Relaxed surfaces of Ti3Ni4As4 (Immm)

Miller indices refer to the conventional cell with roughly a = 12.9 Å, b = 6.5 Å, c = 3.8 Å. A slab's termination, or an adsorbate's site, needn't be the most stable one. Unless it was free, the lattice is the bulk crystal's, which may come from another functional.

A (110) slab (8 As, 8 Ni and 6 Ti atoms, net moment 0.6 μB), relaxed in r2SCAN:
22
Lattice="3.6548 0 0 1.8274 7.0195 0 0 0 25.2147" pbc="T T F"
As 3.655 4.258 7.636
Ti 1.827 2.445 7.735
As 3.655 0.703 8.066
Ni 3.655 6.405 8.238
Ni 3.655 2.84 9.542
Ti 1.827 5.131 9.454
Ni 1.827 1.112 9.871
As 1.827 3.052 11.014
As 3.655 6.335 11.231
Ni 3.655 4.178 11.879
Ti 3.655 1.244 11.978
Ti 1.827 5.775 13.237
Ni 1.827 2.842 13.336
As 1.827 0.685 13.984
As 3.655 3.967 14.2
Ni 3.655 5.907 15.343
Ni 1.827 4.18 15.673
Ti 3.655 1.888 15.761
Ni 1.827 0.614 16.977
As 1.827 6.316 17.149
Ti 3.655 4.575 17.479
As 1.827 2.762 17.579
